Relaxed surfaces of BeAl2Se4 (Fd-3m)

Miller indices refer to the conventional cell with roughly a = 10.3 Å. A slab's termination, or an adsorbate's site, needn't be the most stable one. Unless it was free, the lattice is the bulk crystal's, which may come from another functional.

A (111) slab (8 Al, 4 Be and 16 Se atoms), relaxed in r2SCAN with the first 11 atoms held:
28
Lattice="7.2909 0 0 -3.6454 6.3141 0 0 0 25.0818" pbc="T T F"
Se 3.699 0.031 11.403
Se 7.237 0.031 11.403
Se 5.468 3.095 11.403
Se 1.823 3.157 11.359
Be -1.823 5.262 12.169
Al 5.468 1.052 12.913
Be 1.823 3.157 13.657
Se -0.054 2.074 14.423
Se 3.699 2.074 14.423
Se 1.823 5.324 14.423
Se -1.823 5.262 14.467
Al 1.823 3.157 6.911
Be -1.823 5.262 8.293
Se 1.823 1.108 8.416
Se 0.049 4.181 8.416
Se 3.597 4.181 8.416
Se 5.468 1.052 8.538
Al -0.056 2.072 9.956
Al 3.702 2.072 9.956
Al 1.823 5.326 9.956
Al -1.823 3.171 16.006
Al -3.633 6.307 16.006
Al -0.012 6.307 16.006
Be 1.823 3.157 17.255
Se 1.823 1.01 17.439
Se 5.468 1.052 17.36
Se -0.037 4.231 17.439
Se 3.682 4.231 17.439

A (211) slab (20 Al, 10 Be and 40 Se atoms), relaxed in r2SCAN:
70
Lattice="7.2909 0 0 0 17.8589 0 0 0 24.5055" pbc="T T F"
Se 3.705 1.774 6.392
Se 7.137 1.775 6.392
Be 5.421 0.792 7.038
Al 1.775 1.08 7.361
Se 5.42 16.414 7.458
Se 1.774 16.458 7.544
Se 5.419 7.89 7.903
Se 1.772 7.757 7.978
Be 5.42 5.821 8.685
Se 3.6 4.682 8.848
Al 3.632 15.777 8.841
Al 7.207 15.778 8.843
Se 7.239 4.68 8.852
Se 0.096 13.371 8.86
Se 3.453 13.37 8.861
Al 3.571 8.851 9.221
Al 7.265 8.851 9.222
Al 1.774 6.016 9.812
Se 1.774 1.718 9.909
Al 5.42 12.801 9.997
Se 1.773 10.458 10.068
Se 5.419 10.41 10.167
Be 1.774 12.753 10.245
Se 5.419 1.662 10.352
Be 1.775 17.598 10.703
Al 3.623 3.242 10.811
Al 7.216 3.241 10.816
Se 3.565 16.482 11.125
Se 7.277 16.479 11.128
Se 0.055 7.47 11.2
Se 3.491 7.47 11.199
Se 1.775 4.409 12.036
Be 5.418 6.848 12.144
Se 5.419 4.608 12.173
Al 5.421 0 12.253
Al 1.773 8.929 12.253
Se 5.419 13.251 12.332
Be 5.418 11.011 12.361
Se 1.775 13.45 12.47
Se 0.055 10.389 13.306
Se 3.491 10.388 13.306
Se 3.565 1.377 13.38
Se 7.277 1.38 13.377
Al 3.623 14.617 13.695
Al 7.216 14.618 13.689
Be 1.775 0.261 13.803
Se 5.419 16.197 14.153
Be 1.774 5.106 14.261
Se 5.419 7.449 14.338
Se 1.773 7.401 14.437
Al 5.42 5.058 14.509
Se 1.774 16.141 14.596
Al 1.774 11.843 14.694
Al 3.571 9.008 15.284
Al 7.265 9.008 15.283
Se 0.096 4.488 15.645
Se 3.453 4.489 15.645
Al 3.632 2.082 15.665
Al 7.207 2.081 15.663
Se 3.6 13.177 15.658
Se 7.239 13.179 15.654
Be 5.42 12.038 15.82
Se 1.772 10.102 16.528
Se 5.419 9.968 16.603
Se 1.774 1.401 16.962
Se 5.42 1.445 17.048
Al 1.775 16.778 17.144
Be 5.421 17.067 17.467
Se 3.705 16.084 18.114
Se 7.137 16.084 18.114
